Relaxed structures from a DFT study of these cases:
- off-center Si on Y's site in YSi (Cmcm)
- interstitial Si in YSi (Cmcm)
- interstitial Y in YSi (Cmcm)
- Y on Si's site in YSi (Cmcm)
- Y vacancy in YSi (Cmcm)
- Si vacancy in YSi (Cmcm)

They can include metastable forms and reference structures, such as a clean host or a free molecule. Learned potentials proposed many of the starting structures, and made any amorphous part.

A periodic cell (96 Si and 97 Y atoms), relaxed in r2SCAN:
193
Lattice="17.1315 0 0 -8.5658 10.5646 -11.5273 -8.5658 10.5646 11.5273" pbc="T T T"
Si -2.141 11.361 -10.564
Si -6.375 11.342 -10.526
Si 2.093 11.342 -10.526
Si 6.424 11.318 -10.511
Si 6.424 9.737 -8.615
Si -6.415 9.762 -8.625
Si -2.141 9.776 -8.636
Si 2.132 9.762 -8.625
Y -8.55 12.056 -8.634
Y -4.27 12.055 -8.631
Y -0.013 12.055 -8.631
Y 4.267 12.056 -8.634
Y -4.284 9.093 -6.721
Y 0.002 9.093 -6.721
Y 4.281 9.089 -6.718
Y 8.568 9.089 -6.718
Si -6.419 11.367 -6.715
Si -2.141 11.373 -6.713
Si 2.136 11.367 -6.715
Si 6.424 11.372 -6.717
Y -10.707 14.388 -6.69
Y -6.398 14.367 -6.695
Y -2.141 14.37 -6.718
Y 2.115 14.367 -6.695
Si 0.064 4.536 -4.898
Si 12.785 4.536 -4.898
Y -2.141 6.818 -4.868
Si 4.288 4.49 -4.808
Si 8.561 4.49 -4.808
Y 2.159 6.782 -4.818
Y 6.424 6.77 -4.797
Y 10.69 6.782 -4.818
Si -6.424 9.776 -4.799
Si -2.141 9.782 -4.8
Si 2.141 9.776 -4.799
Si 6.424 9.786 -4.803
Y -8.563 12.054 -4.795
Y -4.28 12.052 -4.792
Y -0.003 12.052 -4.792
Y 4.281 12.054 -4.795
Si -8.553 15.056 -4.787
Si -4.273 15.053 -4.792
Si -0.01 15.053 -4.792
Si 4.27 15.056 -4.787
Y -2.141 3.945 -3.292
Y 2.135 3.792 -2.901
Y 6.424 3.797 -2.879
Y 10.713 3.792 -2.901
Si -4.288 6.105 -2.927
Si 0.005 6.105 -2.927
Si 4.279 6.077 -2.88
Si 8.57 6.077 -2.88
Y -4.282 9.083 -2.884
Y -0.001 9.083 -2.884
Y 4.282 9.077 -2.882
Y 8.566 9.077 -2.882
Si -6.424 11.358 -2.878
Si -2.141 11.355 -2.873
Si 2.141 11.358 -2.878
Si 6.424 11.359 -2.878
Y -10.707 14.359 -2.879
Y -6.419 14.358 -2.875
Y -2.141 14.358 -2.876
Y 2.136 14.358 -2.875
Si -12.852 16.634 -2.87
Si -8.563 16.634 -2.87
Si -4.277 16.639 -2.874
Si -0.006 16.639 -2.874
Y 0.232 1.326 -0.961
Y 12.617 1.326 -0.961
Y 4.282 1.474 -0.961
Y 8.567 1.474 -0.961
Y -2.141 2.731 -0.961
Si 0.004 4.509 -0.961
Si 4.274 4.474 -0.961
Si 8.574 4.474 -0.961
Si 12.844 4.509 -0.961
Y -2.141 6.692 -0.961
Y 2.12 6.747 -0.961
Y 10.729 6.747 -0.961
Y 6.424 6.758 -0.961
Si -2.141 9.74 -0.961
Si -6.422 9.755 -0.961
Si 2.139 9.755 -0.961
Si 6.424 9.752 -0.961
Y -8.565 12.04 -0.961
Y -4.283 12.042 -0.961
Y 0 12.042 -0.961
Y 4.282 12.04 -0.961
Si -8.566 15.043 -0.961
Si -4.277 15.043 -0.961
Si -0.005 15.043 -0.961
Si 4.283 15.043 -0.961
Y -10.707 17.326 -0.961
Y -6.424 17.317 -0.961
Y -2.141 17.337 -0.961
Y 2.142 17.317 -0.961
Si -12.852 16.634 0.949
Si -8.563 16.634 0.949
Y 2.135 3.792 0.979
Y 6.424 3.797 0.958
Y 10.713 3.792 0.979
Si -4.288 6.105 1.006
Si 0.005 6.105 1.006
Si 4.279 6.077 0.959
Si 8.57 6.077 0.959
Y -4.282 9.083 0.963
Y -0.001 9.083 0.963
Y 4.282 9.077 0.96
Y 8.566 9.077 0.96
Si -6.424 11.358 0.956
Si -2.141 11.355 0.952
Si 2.141 11.358 0.956
Si 6.424 11.359 0.956
Y -10.707 14.359 0.957
Y -6.419 14.358 0.954
Y -2.141 14.358 0.954
Y 2.136 14.358 0.954
Si -4.277 16.639 0.953
Si -0.006 16.639 0.953
Y -12.833 19.635 0.974
Y -8.581 19.635 0.974
Y -4.299 19.626 0.976
Y 0.016 19.626 0.976
Y -2.141 3.945 1.371
Si 4.288 4.49 2.886
Si 8.561 4.49 2.886
Y -2.141 6.818 2.947
Y 2.159 6.782 2.897
Y 6.424 6.77 2.876
Y 10.69 6.782 2.897
Si -6.424 9.776 2.878
Si -2.141 9.782 2.879
Si 2.141 9.776 2.878
Si 6.424 9.786 2.881
Y -8.563 12.054 2.874
Y -4.28 12.052 2.87
Y -0.003 12.052 2.87
Y 4.281 12.054 2.874
Si -8.553 15.056 2.866
Si -4.273 15.053 2.871
Si -0.01 15.053 2.871
Si 4.27 15.056 2.866
Y -10.707 17.334 2.863
Y -6.411 17.336 2.862
Y -2.141 17.334 2.872
Y 2.128 17.336 2.862
Si 0.064 4.536 2.977
Si 12.785 4.536 2.977
Si 4.291 6.084 4.81
Si 8.558 6.084 4.81
Y -4.284 9.093 4.799
Y 0.002 9.093 4.799
Y 4.281 9.089 4.797
Y 8.568 9.089 4.797
Si -6.419 11.367 4.794
Si -2.141 11.373 4.792
Si 2.136 11.367 4.794
Si 6.424 11.372 4.796
Y -10.707 14.388 4.769
Y -6.398 14.367 4.774
Y -2.141 14.37 4.797
Y 2.115 14.367 4.774
Si -4.275 16.649 4.797
Si -0.008 16.649 4.797
Si -12.87 16.682 4.75
Si -8.545 16.682 4.75
Si -4.304 6.117 4.856
Si 0.021 6.117 4.856
Y -2.141 6.769 6.743
Y 2.155 6.771 6.744
Y 6.424 6.769 6.734
Y 10.694 6.771 6.744
Si 6.424 9.737 6.694
Si -6.415 9.762 6.703
Si -2.141 9.776 6.715
Si 2.132 9.762 6.703
Y -8.55 12.056 6.713
Y -4.27 12.055 6.71
Y -0.013 12.055 6.71
Y 4.267 12.056 6.713
Y -4.267 9.07 8.632
Y -0.016 9.07 8.632
Y 4.267 9.061 8.631
Y 8.582 9.061 8.631
Si -6.375 11.342 8.605
Si 2.093 11.342 8.605
Si 6.424 11.318 8.59
Si -2.141 11.361 8.643
Si -6.375 9.712 10.567
Si 2.092 9.712 10.567
Si -2.141 9.764 10.567
Si 6.424 9.804 10.567

A periodic cell (97 Si and 96 Y atoms), relaxed in r2SCAN:
193
Lattice="17.1315 0 0 -8.5658 10.5646 -11.5273 -8.5658 10.5646 11.5273" pbc="T T T"
Si -2.141 11.356 -10.559
Si -6.354 11.33 -10.509
Si 2.071 11.33 -10.509
Si 6.424 11.373 -10.544
Si 6.424 9.703 -8.599
Si -6.411 9.75 -8.619
Si -2.141 9.766 -8.627
Si 2.128 9.75 -8.619
Y -8.555 12.046 -8.645
Y -4.26 12.048 -8.62
Y -0.023 12.048 -8.62
Y 4.272 12.046 -8.645
Y -4.28 9.075 -6.708
Y -0.003 9.075 -6.708
Y 4.281 9.076 -6.71
Y 8.568 9.076 -6.71
Si 6.424 11.349 -6.723
Si -6.421 11.357 -6.717
Si -2.141 11.357 -6.703
Si 2.138 11.357 -6.717
Y -10.707 14.358 -6.721
Y -6.417 14.359 -6.719
Y -2.141 14.363 -6.713
Y 2.134 14.359 -6.719
Si 0.024 4.494 -4.813
Si 4.293 4.487 -4.811
Si 8.556 4.487 -4.811
Si 12.824 4.494 -4.813
Y -2.141 6.77 -4.808
Y 2.151 6.769 -4.809
Y 6.424 6.765 -4.798
Y 10.698 6.769 -4.809
Si -6.424 9.77 -4.794
Si -2.141 9.768 -4.789
Si 2.141 9.77 -4.794
Si 6.424 9.773 -4.79
Y -8.564 12.049 -4.804
Y -4.284 12.049 -4.794
Y 0.001 12.049 -4.794
Y 4.281 12.049 -4.804
Si -8.565 15.046 -4.803
Si 4.282 15.046 -4.803
Si -4.283 15.051 -4.797
Si 0 15.051 -4.797
Y -2.141 3.892 -2.95
Y 2.169 3.809 -2.89
Y 6.424 3.797 -2.883
Y 10.679 3.809 -2.89
Si -4.304 6.092 -2.88
Si 0.021 6.092 -2.88
Si 4.291 6.081 -2.885
Si 8.557 6.081 -2.885
Y -4.286 9.086 -2.877
Y 0.003 9.086 -2.877
Y 4.285 9.085 -2.878
Y 8.564 9.085 -2.878
Si -6.426 11.365 -2.879
Si -2.141 11.364 -2.877
Si 2.143 11.365 -2.879
Si 6.424 11.364 -2.88
Y -10.707 14.361 -2.883
Y -6.425 14.364 -2.881
Y -2.141 14.367 -2.877
Y 2.142 14.364 -2.881
Si -12.847 16.636 -2.883
Si -8.568 16.636 -2.883
Si -4.285 16.649 -2.879
Si 0.002 16.649 -2.879
Y 0.322 1.449 -0.961
Y 12.526 1.449 -0.961
Y 4.292 1.473 -0.961
Y 8.556 1.473 -0.961
Si 14.99 2.16 -0.961
Si 0.045 4.503 -0.961
Si 4.292 4.487 -0.961
Si 8.557 4.487 -0.961
Si 12.804 4.503 -0.961
Y -2.141 6.767 -0.961
Y 2.165 6.79 -0.961
Y 6.424 6.773 -0.961
Y 10.684 6.79 -0.961
Si -6.427 9.78 -0.961
Si -2.141 9.77 -0.961
Si 2.144 9.78 -0.961
Si 6.424 9.778 -0.961
Y -8.568 12.051 -0.961
Y -4.284 12.054 -0.961
Y 0.001 12.054 -0.961
Y 4.285 12.051 -0.961
Si -8.568 15.046 -0.961
Si 4.285 15.046 -0.961
Si -4.282 15.056 -0.961
Si -0.001 15.056 -0.961
Y -10.707 17.323 -0.961
Y -6.43 17.325 -0.961
Y -2.141 17.343 -0.961
Y 2.147 17.325 -0.961
Y 2.169 3.809 0.968
Y 6.424 3.797 0.962
Y 10.679 3.809 0.968
Y -2.141 3.892 1.029
Si -4.304 6.092 0.959
Si 0.021 6.092 0.959
Si 4.291 6.081 0.964
Si 8.557 6.081 0.964
Y -4.286 9.086 0.955
Y 0.003 9.086 0.955
Y 4.285 9.085 0.957
Y 8.564 9.085 0.957
Si -6.426 11.365 0.958
Si -2.141 11.364 0.955
Si 2.143 11.365 0.958
Si 6.424 11.364 0.958
Y -10.707 14.361 0.962
Y -6.425 14.364 0.959
Y -2.141 14.367 0.956
Y 2.142 14.364 0.959
Si -12.847 16.636 0.962
Si -8.568 16.636 0.962
Si -4.285 16.649 0.958
Si 0.002 16.649 0.958
Y -12.827 19.629 0.977
Y -8.587 19.629 0.977
Y -4.292 19.657 0.967
Y 0.009 19.657 0.967
Si 0.024 4.494 2.892
Si 4.293 4.487 2.89
Si 8.556 4.487 2.89
Si 12.824 4.494 2.892
Y -2.141 6.77 2.887
Y 2.151 6.769 2.888
Y 6.424 6.765 2.876
Y 10.698 6.769 2.888
Si -6.424 9.77 2.873
Si -2.141 9.768 2.868
Si 2.141 9.77 2.873
Si 6.424 9.773 2.869
Y -8.564 12.049 2.882
Y -4.284 12.049 2.873
Y 0.001 12.049 2.873
Y 4.281 12.049 2.882
Si -8.565 15.046 2.882
Si 4.282 15.046 2.882
Si -4.283 15.051 2.875
Si 0 15.051 2.875
Y -10.707 17.324 2.888
Y -6.424 17.328 2.883
Y -2.141 17.326 2.875
Y 2.141 17.328 2.883
Si -4.287 6.079 4.805
Si 0.004 6.079 4.805
Si 4.285 6.077 4.806
Si 8.563 6.077 4.806
Y -4.28 9.075 4.787
Y -0.003 9.075 4.787
Y 4.281 9.076 4.788
Y 8.568 9.076 4.788
Si 6.424 11.349 4.802
Si -6.421 11.357 4.796
Si -2.141 11.357 4.782
Si 2.138 11.357 4.796
Y -10.707 14.358 4.799
Y -6.417 14.359 4.798
Y -2.141 14.363 4.792
Y 2.134 14.359 4.798
Si -12.853 16.643 4.801
Si -8.562 16.643 4.801
Si -4.28 16.641 4.8
Si -0.003 16.641 4.8
Y -2.141 6.76 6.718
Y 2.142 6.763 6.723
Y 6.424 6.761 6.731
Y 10.707 6.763 6.723
Si 6.424 9.703 6.677
Si -6.411 9.75 6.698
Si -2.141 9.766 6.706
Si 2.128 9.75 6.698
Y -8.555 12.046 6.724
Y -4.26 12.048 6.699
Y -0.023 12.048 6.699
Y 4.272 12.046 6.724
Y -4.261 9.064 8.629
Y -0.022 9.064 8.629
Y 4.274 9.092 8.64
Y 8.574 9.092 8.64
Si -6.354 11.33 8.588
Si 2.071 11.33 8.588
Si -2.141 11.356 8.638
Si 6.424 11.373 8.623
Si -6.369 9.722 10.567
Si 2.086 9.722 10.567
Si -2.141 9.76 10.567
Si 6.424 9.825 10.567

A periodic cell (96 Si and 95 Y atoms), relaxed in r2SCAN:
191
Lattice="17.1315 0 0 -8.5658 10.5646 -11.5273 -8.5658 10.5646 11.5273" pbc="T T T"
Si -6.437 11.366 -10.577
Si -2.141 11.362 -10.566
Si 2.154 11.366 -10.577
Si 6.424 11.373 -10.59
Y -8.569 12.051 -8.65
Y 4.286 12.051 -8.65
Si -6.427 9.77 -8.648
Si -2.141 9.765 -8.645
Si 2.144 9.77 -8.648
Si 6.424 9.757 -8.647
Y -4.287 12.046 -8.648
Y 0.004 12.046 -8.648
Y -4.285 9.074 -6.722
Y 0.002 9.074 -6.722
Y 4.286 9.085 -6.728
Y 8.563 9.085 -6.728
Si -6.426 11.363 -6.725
Si -2.141 11.354 -6.726
Si 2.144 11.363 -6.725
Si 6.424 11.361 -6.727
Y -10.707 14.367 -6.726
Y -6.427 14.363 -6.726
Y -2.141 14.357 -6.726
Y 2.144 14.363 -6.726
Si -0.018 4.52 -4.784
Si 4.289 4.488 -4.808
Si 8.559 4.488 -4.808
Si 12.867 4.52 -4.784
Y -2.141 6.701 -4.771
Y 2.153 6.773 -4.801
Y 6.424 6.77 -4.802
Y 10.695 6.773 -4.801
Si -2.141 9.749 -4.805
Si -6.426 9.77 -4.803
Si 2.144 9.77 -4.803
Si 6.424 9.776 -4.803
Y -4.282 12.042 -4.803
Y -0.001 12.042 -4.803
Y -8.566 12.052 -4.803
Y 4.284 12.052 -4.803
Si -4.284 15.044 -4.803
Si 0.001 15.044 -4.803
Si -8.566 15.053 -4.804
Si 4.283 15.053 -4.804
Y 2.179 3.81 -2.882
Y 6.424 3.799 -2.882
Y 10.67 3.81 -2.882
Si -4.307 6.07 -2.882
Si 0.024 6.07 -2.882
Si 4.296 6.082 -2.882
Si 8.553 6.082 -2.882
Y -4.283 9.064 -2.882
Y 0.001 9.064 -2.882
Y 4.288 9.085 -2.882
Y 8.561 9.085 -2.882
Si -2.141 11.345 -2.882
Si -6.425 11.36 -2.882
Si 2.142 11.36 -2.882
Si 6.424 11.369 -2.882
Y -10.707 14.367 -2.882
Y -6.426 14.362 -2.882
Y -2.141 14.354 -2.882
Y 2.143 14.362 -2.882
Si -12.849 16.646 -2.882
Si -8.565 16.646 -2.882
Si -4.282 16.636 -2.882
Si -0.001 16.636 -2.882
Y -0.024 1.509 -0.982
Y 4.285 1.486 -0.961
Y 8.563 1.486 -0.961
Y 12.873 1.509 -0.982
Si -0.018 4.52 -0.979
Si 4.289 4.488 -0.956
Si 8.559 4.488 -0.956
Si 12.867 4.52 -0.979
Y -2.141 6.701 -0.993
Y 2.153 6.773 -0.963
Y 6.424 6.77 -0.961
Y 10.695 6.773 -0.963
Si -2.141 9.749 -0.959
Si -6.426 9.77 -0.961
Si 2.144 9.77 -0.961
Si 6.424 9.776 -0.96
Y -4.282 12.042 -0.96
Y -0.001 12.042 -0.96
Y -8.566 12.052 -0.96
Y 4.284 12.052 -0.96
Si -4.284 15.044 -0.96
Si 0.001 15.044 -0.96
Si -8.566 15.053 -0.959
Si 4.283 15.053 -0.959
Y -10.707 17.333 -0.959
Y -6.423 17.331 -0.963
Y -2.141 17.319 -0.957
Y 2.14 17.331 -0.963
Y 2.137 3.8 0.949
Y 10.711 3.8 0.949
Y -2.141 3.805 0.965
Y 6.424 3.8 0.965
Si -4.294 6.078 0.953
Si 0.011 6.078 0.953
Si 4.284 6.08 0.966
Si 8.565 6.08 0.966
Y -4.285 9.074 0.959
Y 0.002 9.074 0.959
Y 4.286 9.085 0.964
Y 8.563 9.085 0.964
Si -6.426 11.363 0.961
Si -2.141 11.354 0.962
Si 2.144 11.363 0.961
Si 6.424 11.361 0.963
Y -10.707 14.367 0.962
Y -6.427 14.363 0.963
Y -2.141 14.357 0.962
Y 2.144 14.363 0.963
Si -12.849 16.648 0.962
Si -8.566 16.648 0.962
Si -4.284 16.64 0.959
Si 0.001 16.64 0.959
Y -12.852 19.647 0.959
Y -8.562 19.647 0.959
Y -4.283 19.649 0.956
Y 0 19.649 0.956
Si 0.001 4.486 2.875
Si 4.28 4.485 2.881
Si 8.568 4.485 2.881
Si 12.848 4.486 2.875
Y -2.141 6.77 2.883
Y 2.145 6.768 2.885
Y 6.424 6.768 2.892
Y 10.704 6.768 2.885
Si -6.427 9.77 2.885
Si -2.141 9.765 2.882
Si 2.144 9.77 2.885
Si 6.424 9.757 2.884
Y -4.287 12.046 2.885
Y 0.004 12.046 2.885
Y -8.569 12.051 2.886
Y 4.286 12.051 2.886
Si -4.285 15.049 2.883
Si 0.003 15.049 2.883
Si -8.565 15.051 2.888
Si 4.282 15.051 2.888
Y -10.707 17.335 2.881
Y -6.421 17.333 2.878
Y -2.141 17.333 2.871
Y 2.138 17.333 2.878
Si -4.283 6.084 4.802
Si 0 6.084 4.802
Si 4.282 6.075 4.805
Si 8.567 6.075 4.805
Y -4.286 9.082 4.804
Y 0.003 9.082 4.804
Y 4.283 9.085 4.808
Y 8.565 9.085 4.808
Si -6.437 11.366 4.814
Si -2.141 11.362 4.802
Si 2.154 11.366 4.814
Si 6.424 11.373 4.826
Y -10.707 14.369 4.799
Y -6.429 14.365 4.815
Y -2.141 14.364 4.799
Y 2.146 14.365 4.815
Si -12.86 16.643 4.811
Si -8.555 16.643 4.811
Si -4.282 16.645 4.798
Si -0.001 16.645 4.798
Y -2.141 6.769 6.723
Y 2.143 6.767 6.726
Y 6.424 6.754 6.721
Y 10.705 6.767 6.726
Si -6.43 9.778 6.729
Si -2.141 9.769 6.724
Si 2.147 9.778 6.729
Si 6.424 9.752 6.724
Y -8.59 12.074 6.746
Y -4.281 12.05 6.725
Y -0.002 12.05 6.725
Y 4.307 12.074 6.746
Y -4.286 9.084 8.645
Y 0.003 9.084 8.645
Y 4.281 9.07 8.645
Y 8.568 9.07 8.645
Si 6.424 11.272 8.645
Si -6.436 11.375 8.645
Si -2.141 11.361 8.645
Si 2.153 11.375 8.645
Si -6.43 9.778 10.562
Si -2.141 9.769 10.567
Si 2.147 9.778 10.562
Si 6.424 9.752 10.567

A periodic cell (95 Si and 96 Y atoms, net moment 1.1 μB), relaxed in r2SCAN:
191
Lattice="17.1315 0 0 -8.5658 10.5646 -11.5273 -8.5658 10.5646 11.5273" pbc="T T T"
Si -6.438 11.363 -10.571
Si -2.141 11.361 -10.576
Si 2.156 11.363 -10.571
Si 6.424 11.334 -10.529
Si -2.141 9.769 -8.652
Y -4.286 12.046 -8.652
Y 0.003 12.046 -8.652
Si -6.428 9.766 -8.644
Si 2.145 9.766 -8.644
Si 6.424 9.759 -8.592
Y -8.566 12.048 -8.639
Y 4.284 12.048 -8.639
Y -4.282 9.083 -6.729
Y -0.001 9.083 -6.729
Y 4.278 9.078 -6.71
Y 8.571 9.078 -6.71
Si -6.422 11.36 -6.722
Si -2.141 11.363 -6.731
Si 2.14 11.36 -6.722
Si 6.424 11.358 -6.706
Y -10.707 14.363 -6.719
Y -6.423 14.363 -6.724
Y -2.141 14.365 -6.729
Y 2.14 14.363 -6.724
Si -0.006 4.492 -4.808
Si 4.276 4.479 -4.798
Si 8.572 4.479 -4.798
Si 12.855 4.492 -4.808
Y -2.141 6.774 -4.809
Y 2.138 6.766 -4.801
Y 6.424 6.76 -4.797
Y 10.711 6.766 -4.801
Si -6.419 9.77 -4.8
Si -2.141 9.772 -4.806
Si 2.136 9.77 -4.8
Si 6.424 9.772 -4.792
Y -8.562 12.051 -4.798
Y -4.28 12.052 -4.805
Y -0.003 12.052 -4.805
Y 4.28 12.051 -4.798
Si -8.563 15.053 -4.801
Si -4.28 15.053 -4.805
Si -0.002 15.053 -4.805
Si 4.28 15.053 -4.801
Y 2.123 3.79 -2.882
Y 6.424 3.792 -2.882
Y 10.726 3.79 -2.882
Y -2.141 3.86 -2.882
Si -4.28 6.087 -2.882
Si -0.003 6.087 -2.882
Si 4.279 6.075 -2.882
Si 8.57 6.075 -2.882
Y -4.278 9.085 -2.882
Y -0.005 9.085 -2.882
Y 4.278 9.078 -2.882
Y 8.57 9.078 -2.882
Si -6.419 11.363 -2.882
Si -2.141 11.365 -2.882
Si 2.136 11.363 -2.882
Si 6.424 11.355 -2.882
Y -10.707 14.365 -2.882
Y -6.421 14.366 -2.882
Y -2.141 14.365 -2.882
Y 2.138 14.366 -2.882
Si -12.853 16.65 -2.882
Si -8.561 16.65 -2.882
Si -4.279 16.651 -2.882
Si -0.003 16.651 -2.882
Y 4.268 1.477 -0.968
Y 8.581 1.477 -0.968
Si -0.006 4.492 -0.956
Si 4.276 4.479 -0.966
Si 8.572 4.479 -0.966
Si 12.855 4.492 -0.956
Y -2.141 6.774 -0.954
Y 2.138 6.766 -0.962
Y 6.424 6.76 -0.967
Y 10.711 6.766 -0.962
Si -6.419 9.77 -0.963
Si -2.141 9.772 -0.957
Si 2.136 9.77 -0.963
Si 6.424 9.772 -0.972
Y -8.562 12.051 -0.966
Y -4.28 12.052 -0.959
Y -0.003 12.052 -0.959
Y 4.28 12.051 -0.966
Si -8.563 15.053 -0.962
Si -4.28 15.053 -0.959
Si -0.002 15.053 -0.959
Si 4.28 15.053 -0.962
Y -10.707 17.333 -0.962
Y -6.416 17.335 -0.959
Y -2.141 17.339 -0.956
Y 2.133 17.335 -0.959
Y -0.042 1.482 -0.929
Y 12.891 1.482 -0.929
Y 4.278 9.078 0.946
Y 8.571 9.078 0.946
Si 6.424 11.358 0.943
Y -2.141 3.793 0.963
Y 2.133 3.793 0.955
Y 6.424 3.792 0.951
Y 10.715 3.793 0.955
Si -4.282 6.083 0.964
Si -0.001 6.083 0.964
Si 4.279 6.072 0.953
Si 8.57 6.072 0.953
Y -4.282 9.083 0.965
Y -0.001 9.083 0.965
Si -6.422 11.36 0.959
Si -2.141 11.363 0.967
Si 2.14 11.36 0.959
Y -10.707 14.363 0.955
Y -6.423 14.363 0.96
Y -2.141 14.365 0.965
Y 2.14 14.363 0.96
Si -12.851 16.644 0.958
Si -8.564 16.644 0.958
Si -4.282 16.64 0.969
Si -0.001 16.64 0.969
Y -12.854 19.648 0.954
Y -8.56 19.648 0.954
Y -4.262 19.638 0.977
Y -0.021 19.638 0.977
Si 6.424 9.759 2.829
Si 0 4.488 2.885
Si 4.281 4.481 2.876
Si 8.567 4.481 2.876
Si 12.849 4.488 2.885
Y -2.141 6.765 2.884
Y 2.141 6.765 2.88
Y 6.424 6.759 2.855
Y 10.707 6.765 2.88
Si -6.428 9.766 2.88
Si -2.141 9.769 2.889
Si 2.145 9.766 2.88
Y -8.566 12.048 2.876
Y -4.286 12.046 2.889
Y 0.003 12.046 2.889
Y 4.284 12.048 2.876
Si -4.284 15.046 2.888
Si 0.001 15.046 2.888
Si -8.566 15.053 2.879
Si 4.283 15.053 2.879
Y -10.707 17.33 2.879
Y -6.425 17.33 2.884
Y -2.141 17.323 2.909
Y 2.142 17.33 2.884
Si -4.285 6.08 4.805
Si 0.002 6.08 4.805
Si 4.284 6.075 4.795
Si 8.565 6.075 4.795
Y -4.288 9.083 4.81
Y 0.006 9.083 4.81
Y 4.303 9.074 4.786
Y 8.545 9.074 4.786
Si 6.424 11.334 4.765
Si -6.438 11.363 4.807
Si -2.141 11.361 4.812
Si 2.156 11.363 4.807
Y -10.707 14.358 4.8
Y -6.432 14.358 4.809
Y -2.141 14.357 4.813
Y 2.149 14.358 4.809
Si -12.848 16.647 4.8
Si -8.566 16.647 4.8
Si -4.287 16.637 4.811
Si 0.004 16.637 4.811
Y -2.141 6.768 6.726
Y 2.15 6.77 6.723
Y 6.424 6.775 6.72
Y 10.699 6.77 6.723
Si -6.445 9.766 6.725
Si -2.141 9.766 6.729
Si 2.163 9.766 6.725
Si 6.424 9.792 6.68
Y -8.608 12.047 6.693
Y -4.298 12.042 6.732
Y 0.015 12.042 6.732
Y 4.325 12.047 6.693
Y -4.294 9.081 8.645
Y 0.011 9.081 8.645
Y 4.336 9.094 8.645
Y 8.513 9.094 8.645
Si -6.49 11.361 8.645
Si -2.141 11.36 8.645
Si 2.207 11.361 8.645
Si -6.445 9.766 10.566
Si -2.141 9.766 10.562
Si 2.163 9.766 10.566
Si 6.424 9.792 10.611
